Relaxed surfaces of CsFeNi3O8 (R-3m)

Miller indices refer to the conventional cell with roughly a = 5.6 Å, c = 22.0 Å. A slab's termination, or an adsorbate's site, needn't be the most stable one. Unless it was free, the lattice is the bulk crystal's, which may come from another functional.

A (0001) slab (4 Cs, 4 Fe, 12 Ni and 32 O atoms), relaxed in r2SCAN+U:
52
Lattice="5.6775 0 0 0 9.8337 0 0 0 30.9421" pbc="T T F"
Cs 2.839 4.99 8.499
O 1.331 0.761 10.84
O 4.347 0.761 10.84
O 2.839 3.383 10.847
O 0 3.292 10.881
O 1.493 5.698 10.872
O 4.184 5.698 10.872
O 2.839 8.178 10.894
O 0 8.275 10.861
Ni 0 1.631 11.809
Fe 2.839 1.621 11.793
Ni 1.417 4.094 11.842
Ni 4.261 4.094 11.842
Ni 1.417 9.014 11.821
Ni 4.261 9.014 11.821
Fe 0 6.572 11.873
Ni 2.839 6.561 11.855
O 0 0.005 12.758
O 1.343 2.499 12.791
O 4.334 2.499 12.791
O 0 4.811 12.822
O 2.839 4.907 12.792
O 1.507 7.427 12.827
O 4.171 7.427 12.827
O 2.839 9.747 12.795
Cs 0 3.223 15.463
Cs 2.839 8.25 15.479
O 0 1.725 18.147
O 1.332 4.046 18.115
O 4.345 4.046 18.115
O 0 6.565 18.15
O 2.839 6.661 18.12
O 2.839 1.634 18.184
O 1.495 8.974 18.151
O 4.182 8.974 18.151
Fe 0 0.018 19.149
Ni 2.839 0.008 19.133
Ni 1.422 2.458 19.121
Ni 4.255 2.458 19.121
Ni 0 4.912 19.087
Fe 2.839 4.901 19.069
Ni 1.422 7.378 19.101
Ni 4.255 7.378 19.101
O 0 3.295 20.048
O 1.508 0.878 20.102
O 4.17 0.878 20.102
O 2.839 3.197 20.081
O 1.346 5.775 20.071
O 4.332 5.775 20.071
O 0 8.09 20.095
O 2.839 8.181 20.061
Cs 0 6.483 22.443

A (0001) slab (4 Cs, 4 Fe, 12 Ni and 32 O atoms, net moment 1 μB), relaxed in r2SCAN+U with the first 18 atoms held:
52
Lattice="5.6775 0 0 0 9.8337 0 0 0 28.2787" pbc="T T F"
Ni 0 1.639 11.831
Fe 2.839 1.639 11.831
Ni 1.419 4.097 11.831
Ni 4.258 4.097 11.831
Fe 0 6.556 11.831
Ni 2.839 6.556 11.831
Ni 1.419 9.014 11.831
Ni 4.258 9.014 11.831
O 0 0 12.774
O 1.338 2.506 12.808
O 4.34 2.506 12.808
O 0 4.823 12.808
O 2.839 4.917 12.774
O 1.501 7.422 12.808
O 4.177 7.422 12.808
O 2.839 9.74 12.808
Cs 0 3.278 15.471
Cs 2.839 8.195 15.471
Cs 0 0.048 8.606
Cs 2.839 4.906 8.597
O 1.371 0.753 10.824
O 4.307 0.753 10.824
O 0 3.432 10.807
O 2.839 3.366 10.831
O 1.5 5.706 10.837
O 4.178 5.706 10.837
O 0 8.283 10.835
O 2.839 8.184 10.861
O 0 1.738 18.114
O 2.839 1.653 18.143
O 1.368 4.083 18.137
O 4.31 4.083 18.137
O 0 6.57 18.143
O 2.839 6.655 18.114
O 1.471 8.999 18.137
O 4.207 8.999 18.137
Ni 2.839 0.015 19.091
Ni 1.421 2.471 19.091
Ni 4.256 2.471 19.091
Ni 0 4.932 19.092
Ni 1.417 7.387 19.091
Ni 4.26 7.387 19.091
Fe 0 0.012 19.152
Fe 2.839 4.929 19.153
O 1.491 0.875 20.045
O 4.187 0.875 20.045
O 0 3.291 20.021
O 1.348 5.792 20.045
O 4.33 5.792 20.045
O 2.839 8.208 20.021
O 2.839 3.182 20.06
O 0 8.099 20.06
